Relaxed surfaces of Mg2ScSe4Cu (Cm)

Miller indices refer to the conventional cell with roughly a = 14.7 Å, b = 4.0 Å, c = 6.8 Å, beta = 117.8°. A slab's termination, or an adsorbate's site, needn't be the most stable one. Unless it was free, the lattice is the bulk crystal's, which may come from another functional.

A (20-1) slab (3 Cu, 6 Mg, 3 Sc and 12 Se atoms), relaxed in r2SCAN with the first 8 atoms held:
24
Lattice="3.9651 0 0 1.9825 7.3537 0 0 0 31.1035" pbc="T T F"
Se 1.983 7.032 13.653
Sc 1.983 1.594 13.904
Cu 1.983 4.695 14.009
Se 3.965 3.45 14.259
Mg 1.983 7.044 16.256
Se 1.983 1.254 16.66
Mg 3.965 3.222 16.977
Se 1.983 4.863 17.451
Se 1.983 3.971 7.502
Se 3.965 0.289 7.953
Cu 1.983 1.62 7.956
Sc 3.965 5.776 7.997
Mg 1.983 3.914 10.093
Se 3.965 5.471 10.601
Mg 3.965 0.099 10.9
Se 1.983 1.719 11.18
Se 3.965 2.83 19.866
Sc 1.983 4.749 20.151
Se 3.965 6.647 20.157
Cu 3.965 0.578 20.939
Mg 3.965 2.944 22.5
Mg 3.965 6.567 22.789
Se 1.983 4.514 22.879
Se 3.965 0.678 23.468

A (010) slab (6 Cu, 12 Mg, 6 Sc and 24 Se atoms), relaxed in r2SCAN with the first 16 atoms held:
48
Lattice="6.9254 0 0 0.385 13.1732 0 0 0 24.8126" pbc="T T F"
Se 2.464 1.582 11.415
Mg 4.801 2.729 11.415
Cu 1.743 3.834 11.415
Se 4.901 5.213 11.415
Sc 0.27 6.565 11.415
Se 2.587 8.095 11.415
Se 5.069 11.647 11.415
Mg 0.476 13.06 11.415
Se 5.858 1.509 13.398
Se 1.414 5.06 13.398
Mg 3.747 6.473 13.398
Se 6.119 8.169 13.398
Mg 1.53 9.316 13.398
Cu 5.399 10.421 13.398
Se 1.63 11.8 13.398
Sc 3.925 13.151 13.398
Se 5 5.319 7.086
Se 2.319 7.948 7.314
Se 2.324 1.443 7.362
Se 5.31 11.761 7.358
Mg 4.141 3.145 7.839
Sc 0.204 6.597 7.814
Mg 0.505 13.095 7.834
Mg 3.757 6.536 9.131
Cu 1.42 2.576 9.24
Sc 4.036 13.057 9.204
Se 5.829 1.763 9.311
Mg 1.57 9.243 9.314
Cu 5.62 10.576 9.341
Se 1.464 5.011 9.405
Se 6.036 8.214 9.538
Se 1.747 11.733 9.543
Se 2.381 1.628 15.275
Se 5.017 5.147 15.269
Se 5.119 11.597 15.407
Mg 4.841 2.656 15.499
Cu 1.965 3.989 15.472
Se 2.559 8.349 15.501
Sc 0.381 6.471 15.608
Cu 5.076 9.162 15.573
Mg 0.487 13.122 15.681
Sc 3.474 0.01 16.999
Mg 3.775 6.508 16.979
Mg 0.871 9.731 16.973
Se 5.589 1.362 17.499
Se 1.655 5.174 17.455
Se 5.979 8.029 17.451
Se 1.729 11.906 17.727

A (111) slab (4 Cu, 8 Mg, 4 Sc and 16 Se atoms), relaxed in r2SCAN with the first 16 atoms held:
32
Lattice="7.7894 0 0 -2.2406 7.6592 0 0 0 25.8557" pbc="T T F"
Cu 1.82 7.27 10.482
Se 4.467 5.19 11.211
Se 5.447 1.342 11.273
Sc 6.687 3.765 11.576
Mg 5.496 7.561 11.626
Se 1.279 2.366 11.867
Se 0.253 6.161 11.862
Mg 2.32 4.653 12.342
Cu 5.069 1.959 13.513
Se 5.477 7.538 14.243
Se 6.456 3.69 14.304
Sc -0.094 6.113 14.608
Mg 0.956 2.25 14.657
Se 3.503 0.85 14.894
Se 2.288 4.714 14.898
Mg 3.329 7.001 15.374
Se 3.603 3.023 7.927
Se 2.115 6.921 8.145
Sc 5.598 1.546 8.7
Mg 4.176 5.419 8.676
Se 0.25 0.033 8.822
Se -0.613 3.821 8.91
Cu -0.046 6.208 8.894
Mg 1.49 2.309 9.137
Cu 5.988 4.369 16.563
Sc 3.172 0.789 17.43
Se -0.295 6.065 17.354
Se 0.976 2.277 17.514
Mg 2.001 4.677 17.476
Mg 6.4 1.752 17.969
Se 4.403 3.231 17.977
Se 3.202 7.092 17.997

A (40-1) slab (3 Cu, 6 Mg, 3 Sc and 12 Se atoms), relaxed in r2SCAN with the first 9 atoms held:
24
Lattice="3.9651 0 0 1.9825 12.1381 0 0 0 26.9048" pbc="T T F"
Se 1.983 4.102 11.487
Mg 3.965 2.551 11.939
Se 3.965 10.58 12.059
Sc 1.983 8.802 12.702
Se 3.965 7.028 13.465
Se 3.965 1.287 14.08
Mg 3.965 11.773 14.512
Cu 3.965 5.201 14.966
Se 1.983 9.919 15.245
Se 3.965 4.61 8.151
Cu 1.983 5.781 8.89
Sc 1.983 2.971 9.147
Se 3.965 1.211 9.68
Se 1.983 7.771 10.172
Mg 3.965 6.25 10.895
Cu 1.983 11.479 11.136
Se 1.983 4.225 15.756
Mg 3.965 8.371 15.815
Sc 3.965 2.433 16.424
Se 1.983 0.701 17.203
Mg 1.983 5.731 17.894
Se 3.965 7.254 18.023
Mg 1.983 2.2 19.134
Se 3.965 3.654 19.142
